Relaxed structures: Fm-3m Au(111) on P21/m HfTe3(101)

20 cells of Au(111) on 3 of HfTe3(101), with [10-1] along [010]; the film is strained by +2.5% and −2.1% in the plane and −0.3% along its normal. The learned potential PET-MAD placed the film on the substrate, for up to three pairs of terminations. DFT then relaxed up to 6 Å on each side of the interface, with the rest of the substrate held and the rest of the film rigid, and the same atoms of each slab alone.

The interface (100 Au, 18 Hf and 54 Te atoms), relaxed in r2SCAN+rVV10:
172
Lattice="-11.7908 0 0 -3.9303 -12.4519 0 0 0 38.4" pbc="T T F"
Te -10.807 -0.152 6.757
Te -6.876 -0.152 6.757
Te -2.946 -0.152 6.757
Te -12.771 -9.635 7.196
Te -8.84 -9.635 7.196
Te -4.91 -9.635 7.196
Te -12.773 -5.931 8.025
Te -8.842 -5.931 8.025
Te -4.912 -5.931 8.025
Hf -10.806 -8.052 8.613
Hf -6.876 -8.052 8.613
Hf -2.946 -8.052 8.613
Hf -12.773 -12.236 8.887
Hf -8.842 -12.236 8.887
Hf -4.912 -12.236 8.887
Te -10.808 -1.995 8.868
Te -6.877 -1.995 8.868
Te -2.947 -1.995 8.868
Te -14.738 -10.514 10.249
Te -10.807 -10.514 10.249
Te -6.877 -10.514 10.249
Te -12.768 -7.149 10.586
Te -8.838 -7.149 10.586
Te -4.908 -7.149 10.586
Te -10.808 -3.703 11.494
Te -6.878 -3.703 11.494
Te -2.948 -3.703 11.494
Te -8.843 -0.575 11.901
Te -4.913 -0.575 11.901
Te -0.983 -0.575 11.901
Te -12.773 -9.065 13.06
Te -8.843 -9.065 13.06
Te -4.913 -9.065 13.06
Hf -14.738 -11.258 13.187
Hf -10.808 -11.258 13.187
Hf -6.878 -11.258 13.187
Hf -12.773 -3.242 13.618
Hf -8.843 -3.242 13.618
Hf -4.913 -3.242 13.618
Te -10.808 -5.436 13.746
Te -6.878 -5.436 13.746
Te -2.948 -5.436 13.746
Te -10.811 -1.432 14.864
Te -6.877 -1.431 14.862
Te -2.949 -1.436 14.872
Te -12.772 -10.702 15.319
Te -8.841 -10.719 15.324
Te -4.912 -10.712 15.327
Te -10.821 -7.296 16.36
Te -6.877 -7.294 16.361
Te -2.948 -7.265 16.369
Te -12.768 -3.944 16.649
Te -8.851 -3.936 16.614
Te -4.914 -3.947 16.644
Te -12.773 -12.343 17.735
Te -8.846 -12.369 17.785
Te -4.908 -12.367 17.768
Hf -10.798 -2.098 17.837
Hf -6.892 -2.113 17.829
Hf -2.944 -2.133 17.848
Hf -12.763 -6.614 18.375
Hf -8.849 -6.635 18.357
Hf -4.928 -6.615 18.371
Te -2.951 -8.592 19.301
Te -10.802 -8.598 19.399
Te -6.884 -8.588 19.423
Te -6.92 -4.756 19.455
Te -2.953 -4.762 19.531
Te -10.778 -4.745 19.46
Te -4.913 -1.712 20.019
Te -8.823 -1.598 20.024
Te -1.01 -1.653 20.059
Au -11.792 -7.75 21.921
Au -8.783 -7.681 21.923
Au -5.763 -7.723 21.917
Au -10.234 -10.113 21.992
Au -7.252 -10.095 21.979
Au -2.883 -7.813 21.963
Au -13.291 -5.318 22.023
Au -4.394 -5.278 22.035
Au -13.169 -10.229 22.124
Au -4.292 -10.216 22.101
Au -10.347 -5.307 22.1
Au -7.326 -5.28 22.106
Au -10.654 -0.203 22.245
Au -7.668 -0.141 22.183
Au -1.871 -0.101 22.174
Au -4.767 -0.028 22.156
Au -11.898 -2.858 22.337
Au -5.984 -2.792 22.33
Au -3.051 -2.795 22.32
Au -8.943 -2.863 22.376
Au -8.718 -9.387 24.449
Au -13.192 -6.973 24.386
Au -10.244 -6.971 24.415
Au -7.304 -6.962 24.419
Au -4.362 -6.96 24.39
Au -13.049 -11.884 24.545
Au -4.219 -11.864 24.535
Au -10.118 -11.845 24.496
Au -7.168 -11.831 24.49
Au -14.614 -9.393 24.513
Au -11.66 -9.396 24.484
Au -5.775 -9.38 24.473
Au -11.821 -4.524 24.541
Au -8.845 -4.528 24.546
Au -5.872 -4.504 24.532
Au -2.949 -4.507 24.54
Au -10.468 -1.949 24.578
Au -7.475 -1.932 24.568
Au -4.544 -1.902 24.56
Au -1.632 -1.915 24.559
Au -14.502 -11.111 26.856
Au -11.554 -11.111 26.856
Au -8.606 -11.111 26.856
Au -5.658 -11.111 26.856
Au -13.126 -8.62 26.856
Au -10.178 -8.62 26.856
Au -7.231 -8.62 26.856
Au -4.283 -8.62 26.856
Au -11.751 -6.13 26.856
Au -8.803 -6.13 26.856
Au -5.855 -6.13 26.856
Au -2.907 -6.13 26.856
Au -10.375 -3.64 26.856
Au -7.427 -3.64 26.856
Au -4.479 -3.64 26.856
Au -1.532 -3.64 26.856
Au -11.947 -1.149 26.856
Au -8.999 -1.149 26.856
Au -6.052 -1.149 26.856
Au -3.104 -1.149 26.856
Au -13.049 -10.29 29.218
Au -10.101 -10.29 29.218
Au -7.154 -10.29 29.218
Au -4.206 -10.29 29.218
Au -11.674 -7.799 29.218
Au -8.726 -7.799 29.218
Au -5.778 -7.799 29.218
Au -2.83 -7.799 29.218
Au -13.246 -5.309 29.218
Au -10.298 -5.309 29.218
Au -7.35 -5.309 29.218
Au -4.402 -5.309 29.218
Au -11.87 -2.818 29.218
Au -8.922 -2.818 29.218
Au -5.975 -2.818 29.218
Au -3.027 -2.818 29.218
Au -10.495 -0.328 29.218
Au -7.547 -0.328 29.218
Au -4.599 -0.328 29.218
Au -1.651 -0.328 29.218
Au -12.971 -11.953 31.639
Au -10.024 -11.953 31.639
Au -7.076 -11.953 31.639
Au -4.128 -11.953 31.639
Au -14.543 -9.462 31.639
Au -11.596 -9.462 31.639
Au -8.648 -9.462 31.639
Au -5.7 -9.462 31.639
Au -13.168 -6.972 31.639
Au -10.22 -6.972 31.639
Au -7.272 -6.972 31.639
Au -4.325 -6.972 31.639
Au -11.792 -4.481 31.639
Au -8.845 -4.481 31.639
Au -5.897 -4.481 31.639
Au -2.949 -4.481 31.639
Au -10.417 -1.991 31.639
Au -7.469 -1.991 31.639
Au -4.521 -1.991 31.639
Au -1.574 -1.991 31.639

The slab of P21/m HfTe3(101) alone (18 Hf and 54 Te atoms), relaxed in r2SCAN+rVV10:
72
Lattice="-11.7908 0 0 -3.9303 -12.4519 0 0 0 26.88" pbc="T T F"
Te -10.807 -0.152 6.797
Te -6.876 -0.152 6.797
Te -2.946 -0.152 6.797
Te -12.771 -9.635 7.237
Te -8.84 -9.635 7.237
Te -4.91 -9.635 7.237
Te -12.773 -5.931 8.065
Te -8.842 -5.931 8.065
Te -4.912 -5.931 8.065
Hf -10.806 -8.052 8.653
Hf -6.876 -8.052 8.653
Hf -2.946 -8.052 8.653
Hf -12.773 -12.236 8.928
Hf -8.842 -12.236 8.928
Hf -4.912 -12.236 8.928
Te -10.808 -1.995 8.908
Te -6.877 -1.995 8.908
Te -2.947 -1.995 8.908
Te -14.738 -10.514 10.29
Te -10.807 -10.514 10.29
Te -6.877 -10.514 10.29
Te -12.768 -7.149 10.627
Te -8.838 -7.149 10.627
Te -4.908 -7.149 10.627
Te -10.808 -3.703 11.534
Te -6.878 -3.703 11.534
Te -2.948 -3.703 11.534
Te -8.843 -0.575 11.941
Te -4.913 -0.575 11.941
Te -0.983 -0.575 11.941
Te -12.773 -9.065 13.1
Te -8.843 -9.065 13.1
Te -4.913 -9.065 13.1
Hf -14.738 -11.258 13.228
Hf -10.808 -11.258 13.228
Hf -6.878 -11.258 13.228
Hf -12.773 -3.242 13.659
Hf -8.843 -3.242 13.659
Hf -4.913 -3.242 13.659
Te -10.808 -5.436 13.786
Te -6.878 -5.436 13.786
Te -2.948 -5.436 13.786
Te -10.808 -1.447 14.937
Te -6.878 -1.447 14.937
Te -2.947 -1.447 14.937
Te -12.774 -10.732 15.343
Te -8.844 -10.732 15.343
Te -4.914 -10.732 15.343
Te -10.809 -7.365 16.348
Te -6.879 -7.365 16.348
Te -2.948 -7.365 16.348
Te -12.773 -3.984 16.626
Te -8.843 -3.984 16.626
Te -4.913 -3.984 16.626
Hf -10.808 -2.281 17.985
Hf -6.878 -2.281 17.985
Hf -2.948 -2.281 17.985
Te -8.842 -0.081 18.003
Te -4.912 -0.081 18.003
Te -0.982 -0.081 18.003
Hf -12.773 -6.428 18.301
Hf -8.843 -6.428 18.301
Hf -4.912 -6.428 18.301
Te -10.807 -8.576 18.867
Te -6.877 -8.576 18.867
Te -2.947 -8.576 18.867
Te -10.808 -4.866 19.724
Te -6.878 -4.866 19.724
Te -2.948 -4.866 19.724
Te -8.844 -1.871 20.112
Te -4.914 -1.871 20.112
Te -0.984 -1.871 20.112

The strained slab of Fm-3m Au(111) alone (100 Au atoms), relaxed in r2SCAN+rVV10:
100
Lattice="-11.7908 0 0 -3.9303 -12.4519 0 0 0 23.04" pbc="T T F"
Au -13.119 -10.236 6.807
Au -10.172 -10.236 6.808
Au -7.224 -10.236 6.808
Au -4.276 -10.236 6.808
Au -11.744 -7.745 6.807
Au -8.796 -7.745 6.808
Au -5.848 -7.746 6.808
Au -2.9 -7.746 6.807
Au -13.315 -5.255 6.807
Au -10.367 -5.255 6.807
Au -7.42 -5.255 6.807
Au -4.472 -5.256 6.807
Au -11.939 -2.765 6.808
Au -8.991 -2.765 6.807
Au -6.044 -2.765 6.807
Au -3.096 -2.765 6.807
Au -10.563 -0.275 6.808
Au -7.616 -0.275 6.807
Au -4.668 -0.275 6.808
Au -1.721 -0.275 6.808
Au -13.015 -11.912 9.187
Au -10.067 -11.911 9.187
Au -7.12 -11.912 9.187
Au -4.172 -11.912 9.187
Au -14.587 -9.421 9.187
Au -11.64 -9.421 9.187
Au -8.693 -9.421 9.187
Au -5.745 -9.421 9.187
Au -13.212 -6.931 9.187
Au -10.265 -6.931 9.187
Au -7.316 -6.931 9.187
Au -4.369 -6.931 9.187
Au -11.836 -4.441 9.187
Au -8.888 -4.441 9.187
Au -5.941 -4.441 9.187
Au -2.993 -4.44 9.187
Au -10.46 -1.95 9.187
Au -7.513 -1.95 9.187
Au -4.565 -1.95 9.187
Au -1.617 -1.95 9.187
Au -14.5 -11.091 11.527
Au -11.553 -11.091 11.527
Au -8.605 -11.091 11.527
Au -5.657 -11.091 11.527
Au -13.125 -8.6 11.527
Au -10.177 -8.6 11.527
Au -7.229 -8.6 11.527
Au -4.282 -8.6 11.527
Au -11.749 -6.11 11.527
Au -8.801 -6.11 11.527
Au -5.854 -6.11 11.527
Au -2.906 -6.11 11.527
Au -10.373 -3.619 11.527
Au -7.426 -3.619 11.527
Au -4.478 -3.619 11.527
Au -1.53 -3.619 11.527
Au -11.946 -1.129 11.527
Au -8.998 -1.129 11.527
Au -6.05 -1.129 11.527
Au -3.103 -1.129 11.527
Au -13.048 -10.269 13.889
Au -10.1 -10.269 13.889
Au -7.152 -10.269 13.889
Au -4.205 -10.269 13.889
Au -11.672 -7.779 13.889
Au -8.724 -7.779 13.889
Au -5.777 -7.779 13.889
Au -2.829 -7.779 13.889
Au -13.244 -5.288 13.889
Au -10.296 -5.288 13.889
Au -7.349 -5.288 13.889
Au -4.401 -5.288 13.889
Au -11.869 -2.798 13.889
Au -8.921 -2.798 13.889
Au -5.973 -2.798 13.889
Au -3.025 -2.798 13.889
Au -10.493 -0.308 13.889
Au -7.545 -0.308 13.889
Au -4.598 -0.308 13.889
Au -1.65 -0.308 13.889
Au -12.97 -11.932 16.309
Au -10.022 -11.932 16.309
Au -7.075 -11.932 16.309
Au -4.127 -11.932 16.309
Au -14.542 -9.442 16.309
Au -11.594 -9.442 16.309
Au -8.647 -9.442 16.309
Au -5.699 -9.442 16.309
Au -13.166 -6.952 16.309
Au -10.219 -6.952 16.309
Au -7.271 -6.952 16.309
Au -4.323 -6.952 16.309
Au -11.791 -4.461 16.309
Au -8.843 -4.461 16.309
Au -5.895 -4.461 16.309
Au -2.948 -4.461 16.309
Au -10.415 -1.971 16.309
Au -7.468 -1.971 16.309
Au -4.52 -1.971 16.309
Au -1.572 -1.971 16.309
